Relaxed structures: P63/mmc Ru(10-10) on I4/mmm Cs2HgO2(001)

5 cells of Ru(10-10) on 3 of Cs2HgO2(001), with [0001] along [010]; the film is strained by +2.1% and −3.1% in the plane and +0.7% along its normal. The learned potential PET-MAD placed the film on the substrate, for up to three pairs of terminations. DFT then relaxed up to 6 Å on each side of the interface, with the rest of the substrate held and the rest of the film rigid, and the same atoms of each slab alone.

The interface (Cs18Hg9O18Ru50), relaxed in r2SCAN+rVV10:
95
Lattice="4.3577 0 0 0 13.0731 0 0 0 44.8" pbc="T T F"
Cs 2.184 2.185 6.767
Cs 2.184 6.543 6.767
Cs 2.184 10.9 6.767
O 0.009 0.009 7.325
O 0.009 4.367 7.325
O 0.009 8.725 7.325
Hg 0.004 0.004 9.29
Hg 0.004 4.362 9.29
Hg 0.004 8.72 9.29
O 0 0 11.258
O 0 4.358 11.258
O 0 8.715 11.258
Cs 2.179 2.179 11.672
Cs 2.179 6.536 11.672
Cs 2.179 10.894 11.672
Cs 0 0 14.168
Cs 0 4.358 14.168
Cs 0 8.715 14.168
O 2.179 2.179 14.581
O 2.179 6.536 14.581
O 2.179 10.894 14.581
Hg 2.179 2.179 16.564
Hg 2.179 6.536 16.564
Hg 2.179 10.894 16.564
O 2.179 2.179 18.548
O 2.179 6.536 18.548
O 2.179 10.894 18.548
Cs 0 0 18.961
Cs 0 4.358 18.961
Cs 0 8.715 18.961
Cs 2.179 2.179 21.457
Cs 2.179 6.536 21.457
Cs 2.179 10.894 21.457
O 0.211 4.347 21.575
O 0.012 8.809 22.136
O 0.013 12.977 22.145
Hg 4.261 4.382 23.694
Hg 4.343 0.043 24.093
Hg 4.343 8.691 24.085
Cs 2.125 2.305 25.643
Cs 2.129 6.449 25.648
Cs 2.15 10.905 25.731
O 4.312 8.814 26.138
O 4.308 12.999 26.148
O 1.071 4.382 27.234
Ru 4.272 0.426 28.127
Ru 4.273 8.344 28.125
Ru 4.274 3.116 28.332
Ru 4.275 5.652 28.331
Ru 4.327 10.923 28.366
Ru 2.195 1.74 29.047
Ru 2.119 4.384 29.023
Ru 2.195 7.029 29.047
Ru 2.134 9.603 29.024
Ru 2.133 12.239 29.024
Ru 4.349 1.766 30.542
Ru 4.349 7.004 30.541
Ru 4.325 9.607 30.528
Ru 4.325 12.237 30.529
Ru 4.274 4.385 30.591
Ru 2.133 0.465 31.332
Ru 2.127 3.068 31.34
Ru 2.127 5.702 31.34
Ru 2.134 8.306 31.332
Ru 2.146 10.921 31.318
Ru 4.315 0.462 32.901
Ru 4.319 3.074 32.898
Ru 4.319 5.696 32.898
Ru 4.315 8.307 32.901
Ru 4.324 10.921 32.885
Ru 2.142 1.771 33.681
Ru 2.142 4.386 33.681
Ru 2.142 7 33.681
Ru 2.142 9.615 33.681
Ru 2.142 12.229 33.681
Ru 4.32 1.769 35.263
Ru 4.32 4.383 35.263
Ru 4.32 6.998 35.263
Ru 4.32 9.613 35.263
Ru 4.32 12.227 35.263
Ru 2.144 0.461 36.044
Ru 2.144 3.076 36.044
Ru 2.144 5.691 36.044
Ru 2.144 8.305 36.044
Ru 2.144 10.92 36.044
Ru 4.32 0.461 37.57
Ru 4.32 3.075 37.57
Ru 4.32 5.69 37.57
Ru 4.32 8.305 37.57
Ru 4.32 10.919 37.57
Ru 2.138 1.768 38.238
Ru 2.138 4.383 38.238
Ru 2.138 6.997 38.238
Ru 2.138 9.612 38.238
Ru 2.138 12.227 38.238

The strained slab of P63/mmc Ru(10-10) alone (Ru50), relaxed in r2SCAN+rVV10:
50
Lattice="4.3577 0 0 0 13.0731 0 0 0 23.04" pbc="T T F"
Ru 0.011 0.472 6.536
Ru 0.011 3.086 6.536
Ru 0.011 5.701 6.536
Ru 0.011 8.316 6.536
Ru 0.011 10.93 6.536
Ru 2.191 1.779 7.23
Ru 2.191 4.394 7.23
Ru 2.191 7.008 7.23
Ru 2.191 9.623 7.23
Ru 2.191 12.238 7.23
Ru 0.013 1.779 8.768
Ru 0.013 4.393 8.768
Ru 0.013 7.008 8.768
Ru 0.012 9.623 8.768
Ru 0.013 12.237 8.768
Ru 2.19 0.472 9.555
Ru 2.19 3.086 9.555
Ru 2.19 5.701 9.555
Ru 2.19 8.316 9.555
Ru 2.19 10.93 9.555
Ru 0.012 0.472 11.119
Ru 0.012 3.086 11.119
Ru 0.012 5.701 11.119
Ru 0.012 8.315 11.119
Ru 0.012 10.93 11.119
Ru 2.19 1.78 11.904
Ru 2.19 4.394 11.904
Ru 2.19 7.009 11.904
Ru 2.19 9.623 11.904
Ru 2.19 12.238 11.904
Ru 0.011 1.777 13.486
Ru 0.011 4.392 13.486
Ru 0.011 7.006 13.486
Ru 0.011 9.621 13.486
Ru 0.011 12.236 13.486
Ru 2.192 0.47 14.268
Ru 2.192 3.085 14.268
Ru 2.192 5.699 14.268
Ru 2.192 8.314 14.268
Ru 2.192 10.928 14.268
Ru 0.011 0.469 15.793
Ru 0.011 3.084 15.793
Ru 0.011 5.699 15.793
Ru 0.011 8.313 15.793
Ru 0.011 10.928 15.793
Ru 2.186 1.777 16.462
Ru 2.186 4.391 16.462
Ru 2.186 7.006 16.462
Ru 2.186 9.621 16.462
Ru 2.186 12.235 16.462
